Relaxed point defects in MnNi3 (Pm-3m)

Each is one defect in a periodic cell, named by the atoms that it adds and removes. Nearby atoms may have rearranged, and its site needn't be the most stable one. Unless it was free, the lattice is the bulk crystal's, which may come from another functional.

One interstitial Be atom (BeMn16Ni48, net moment 90.8 μB), relaxed in r2SCAN with the lattice free:
65
Lattice="-7.1377 -7.1377 0 0 7.1377 -7.1377 0 -7.1377 -7.1377" pbc="T T T"
Be -5.351 -5.353 -12.494
Mn -3.561 -3.563 -10.704
Ni -1.782 -1.784 -10.705
Mn -3.565 -0.001 -10.708
Mn -0.003 -0.005 -10.704
Ni -5.351 -5.353 -10.523
Ni -5.351 -7.155 -8.905
Ni -3.549 -5.353 -8.905
Ni -5.351 -3.551 -8.905
Ni -1.782 -3.565 -8.925
Ni -3.562 -1.784 -8.925
Ni -0.002 -1.784 -8.925
Ni -1.782 -0.004 -8.925
Ni -0.015 1.784 -8.905
Ni -5.351 -8.902 -7.158
Ni -1.802 -5.353 -7.158
Ni -5.351 -1.804 -7.158
Ni -1.762 1.784 -7.158
Mn -7.137 -7.139 -7.142
Mn -3.565 -7.139 -7.142
Ni -5.351 -5.353 -7.14
Mn -7.137 -3.567 -7.142
Mn -3.565 -3.567 -7.142
Mn -0.003 -3.563 -7.146
Ni -1.782 -1.784 -7.145
Mn -3.561 -0.005 -7.146
Ni -5.351 -10.52 -5.356
Ni -3.549 -8.902 -5.356
Ni -1.802 -7.155 -5.356
Ni -5.351 -7.137 -5.356
Ni -7.135 -5.353 -5.356
Ni -3.567 -5.353 -5.356
Ni -0.184 -5.353 -5.356
Ni -5.351 -3.569 -5.356
Ni -1.802 -3.551 -5.356
Ni -3.549 -1.804 -5.356
Ni -0.015 -1.765 -5.356
Ni -5.351 -0.186 -5.356
Ni -1.762 -0.018 -5.356
Ni -3.38 1.784 -5.356
Ni -1.762 3.587 -5.356
Ni -0.015 5.333 -5.356
Ni -5.351 -8.902 -3.554
Mn -7.137 -7.139 -3.57
Ni -5.351 -5.353 -3.572
Ni -1.802 -5.353 -3.554
Mn -7.137 -3.567 -3.57
Mn -3.565 -3.567 -3.57
Mn -0.003 -3.563 -3.566
Ni -5.351 -1.804 -3.554
Ni -1.782 -1.784 -3.568
Mn -3.561 -0.005 -3.566
Ni -1.762 1.784 -3.554
Ni -5.351 -7.155 -1.807
Ni -3.549 -5.353 -1.807
Ni -5.351 -3.551 -1.807
Ni -1.782 -3.565 -1.787
Ni -3.562 -1.784 -1.787
Ni -0.002 -1.784 -1.787
Ni -1.782 -0.004 -1.787
Ni -0.015 1.784 -1.807
Ni -5.351 -5.353 -0.189
Mn -3.561 -3.563 -0.008
Ni -1.782 -1.784 -0.007
Mn -0.003 -0.005 -0.008
